Relaxed crystal structures

CaYO(BO3) (Pnma), relaxed in r2SCAN+rVV10:
{"group": "Pnma", "cell": {"a": 10.424, "b": 3.564, "c": 9.55}, "sites": [["Ca", "4c", 0.0834, 0.25, 0.1677], ["Y", "4c", 0.112, 0.25, 0.5884], ["B", "4c", 0.2009, 0.25, 0.869], ["O", "4c", 0.0078, 0.25, 0.3847], ["O", "4c", 0.0682, 0.25, 0.853], ["O", "4c", 0.253, 0.25, 0.0014], ["O", "4c", 0.2767, 0.25, 0.7498]]}
